Relaxed surfaces of ThSc9N10 (Cmmm)

Miller indices refer to the conventional cell with roughly a = 22.9 Å, b = 4.6 Å, c = 9.2 Å. A slab's termination, or an adsorbate's site, needn't be the most stable one. Unless it was free, the lattice is the bulk crystal's, which may come from another functional.

A (001) slab with N5Sc3Th2 beyond the crystal's formula (N25Sc21Th4), relaxed in r2SCAN:
50
Lattice="4.5977 0 0 -2.2989 11.5084 0 0 0 24.8163" pbc="T T F"
Th 0 2.344 7.602
Th 2.299 9.165 7.602
N 2.299 2.281 7.947
N 0 9.228 7.947
N 0 0 7.951
N 0 4.679 7.975
N 2.299 6.83 7.975
Sc 2.299 0 8.126
Sc 2.299 4.712 8.106
Sc 0 6.796 8.106
N 0 2.311 10.107
N 2.299 9.198 10.107
Sc 0 0 10.213
N 2.299 0 10.168
Sc 2.299 2.319 10.214
Sc 0 4.584 10.237
N 2.299 4.6 10.181
N 0 6.908 10.181
Sc 2.299 6.925 10.237
Sc 0 9.189 10.214
N 0 0 12.408
Sc 2.299 0 12.408
Sc 0 2.292 12.408
N 2.299 2.296 12.408
N 0 4.594 12.408
Sc 2.299 4.606 12.408
Sc 0 6.903 12.408
N 2.299 6.915 12.408
N 0 9.212 12.408
Sc 2.299 9.216 12.408
Sc 0 0 14.603
N 2.299 0 14.648
Sc 2.299 2.319 14.603
Sc 0 4.584 14.579
N 2.299 4.6 14.635
N 0 6.908 14.635
Sc 2.299 6.925 14.579
Sc 0 9.189 14.603
N 0 2.311 14.709
N 2.299 9.198 14.709
Sc 2.299 0 16.69
Sc 2.299 4.712 16.71
Sc 0 6.796 16.71
N 0 4.679 16.841
N 2.299 6.83 16.841
N 0 0 16.866
N 2.299 2.281 16.869
N 0 9.228 16.869
Th 0 2.344 17.214
Th 2.299 9.165 17.214

A (001) slab with N8Sc6Th4 beyond the crystal's formula (N88Sc78Th12), relaxed in r2SCAN:
178
Lattice="9.1955 0 0 -2.2989 11.5084 0 0 0 34.0126" pbc="T T F"
Th -0.005 2.344 7.616
Th 4.603 2.345 7.615
Th 2.297 9.155 7.603
Th 6.898 9.165 7.581
N 2.299 2.287 7.95
N -0.006 9.215 7.946
N 2.303 11.501 7.946
N 6.893 11.496 7.946
N 6.897 2.323 7.976
N -0.025 4.682 8.001
N 4.623 4.683 8.001
Sc 6.897 4.729 7.979
N 2.299 6.819 7.993
N 6.897 6.816 8.012
N 4.604 9.223 7.951
Sc 2.299 4.717 8.092
Sc -0.003 6.8 8.133
Sc 4.601 6.799 8.132
Sc 0.002 11.504 8.119
Sc 4.596 11.483 8.106
N -0.009 2.326 10.093
N 4.608 2.329 10.092
N 2.299 9.189 10.091
N 6.897 9.186 10.097
N 2.299 -0.001 10.164
N 6.897 0.008 10.162
Sc 6.896 2.213 10.214
Sc 2.3 2.298 10.219
N 2.299 4.598 10.192
N -0.009 6.896 10.2
N 4.606 6.899 10.2
Sc 0.009 9.194 10.22
Sc 4.588 9.189 10.22
Sc -2.29 11.494 10.216
Sc 2.29 11.491 10.216
Sc 0.093 4.587 10.256
Sc 4.505 4.588 10.256
Sc 2.299 6.936 10.26
Sc 6.897 7.016 10.255
Sc 2.301 0 12.433
Sc -0.007 2.307 12.407
N 2.299 2.299 12.4
Sc 4.604 2.308 12.406
N 6.897 2.316 12.392
N -0.008 4.608 12.422
N 4.606 4.608 12.422
N 2.299 6.895 12.431
N 6.896 6.885 12.424
N 0 9.207 12.401
Sc 2.297 9.2 12.412
N 4.598 9.211 12.402
Sc 6.898 9.218 12.418
N 2.3 11.505 12.39
Sc 4.596 11.49 12.44
N 6.896 11.503 12.39
Sc 2.299 4.607 12.474
Sc 6.897 4.606 12.537
Sc -0.007 6.897 12.453
Sc 4.605 6.897 12.453
Sc 0.002 0.001 14.597
N -0.001 2.295 14.573
Sc 2.299 2.29 14.586
N 4.599 2.295 14.572
Sc 6.897 2.277 14.598
Sc 2.299 6.858 14.639
Sc 0.001 9.212 14.586
N 2.299 9.208 14.572
Sc 4.597 9.209 14.587
N 6.896 9.205 14.573
Sc 2.297 11.507 14.594
N 2.299 -0.001 14.656
N 6.896 0.001 14.656
N 2.299 4.602 14.687
N 6.896 4.604 14.673
Sc 0.011 4.659 14.655
Sc 4.587 4.659 14.654
N 0 6.908 14.691
N 4.598 6.908 14.694
Sc 6.897 6.866 14.65
N 0 0.001 17.005
Sc 2.299 0 17.006
N 4.598 -0.001 17.008
Sc 6.897 0 17.006
N 2.299 2.224 17.003
N 6.897 2.228 16.987
Th 0.002 2.357 17.009
Th 4.596 2.355 17.005
N -0.001 4.739 16.997
Sc 2.298 4.682 17.008
N 4.598 4.739 17.004
Sc 6.897 4.681 17.012
Sc 0.001 6.826 17.004
N 2.3 6.769 17.016
Sc 4.597 6.827 17.001
N 6.896 6.769 17.009
Th 2.297 9.152 17.004
Th 6.898 9.154 17.008
N 0 9.285 17.01
N 4.597 9.281 17.025
N 2.299 4.601 19.322
N 6.896 4.601 19.319
N -0.001 6.907 19.326
N 4.598 6.905 19.339
Sc 0.002 0.002 19.419
N 2.299 0.001 19.356
N 6.897 -0.001 19.357
N 0 2.3 19.441
Sc 2.298 2.296 19.427
N 4.598 2.304 19.439
Sc 6.897 2.3 19.425
Sc 4.597 4.642 19.362
Sc 0 4.65 19.373
Sc 2.288 6.849 19.357
Sc 6.907 6.849 19.358
Sc 0 9.218 19.427
N 2.3 9.214 19.44
Sc 4.597 9.232 19.415
N 6.896 9.214 19.441
Sc 2.297 11.507 19.416
Sc 0 6.901 21.539
Sc 4.598 6.902 21.476
N -0.001 0.003 21.622
Sc 2.297 0 21.579
N 4.598 0.005 21.622
Sc 6.898 0.018 21.573
Sc 0.001 2.308 21.601
N 2.299 2.302 21.612
Sc 4.596 2.291 21.595
N 6.896 2.298 21.611
N 0 4.613 21.581
Sc 2.305 4.612 21.56
N 4.598 4.624 21.589
Sc 6.89 4.611 21.56
N 2.307 6.9 21.591
N 6.888 6.901 21.591
N 0 9.209 21.612
Sc 2.305 9.202 21.606
N 4.597 9.192 21.621
Sc 6.89 9.201 21.606
Sc 0.008 0.017 23.796
N 2.298 0.001 23.848
Sc 4.589 0.015 23.797
Sc 2.289 2.315 23.792
Sc 6.906 2.319 23.792
Sc 4.597 4.493 23.758
Sc 0 4.573 23.752
N 2.308 4.612 23.812
N 6.888 4.61 23.812
N 0 6.91 23.821
Sc 2.205 6.921 23.757
Sc 6.989 6.921 23.757
Sc -0.001 9.211 23.793
Sc 4.598 9.295 23.798
N 0 2.319 23.921
N 4.598 2.323 23.916
N 2.308 9.183 23.92
N 6.886 9.18 23.92
N 4.597 11.5 23.851
Sc 2.297 0.004 25.894
Sc 6.898 0.026 25.906
Sc 2.301 4.709 25.88
Sc 6.894 4.709 25.881
Sc -0.001 6.792 25.921
N -0.001 4.69 26.02
N 4.597 4.693 26.001
N 2.324 6.827 26.012
Sc 4.598 6.779 26.034
N 6.871 6.826 26.011
N 4.597 9.186 26.036
N 4.601 0.012 26.067
N 9.192 0.007 26.066
N 2.305 2.294 26.066
N 6.891 2.285 26.061
N 0 9.222 26.063
Th 4.596 2.343 26.431
Th 0.002 2.354 26.41
Th 2.303 9.164 26.397
Th 6.891 9.164 26.398
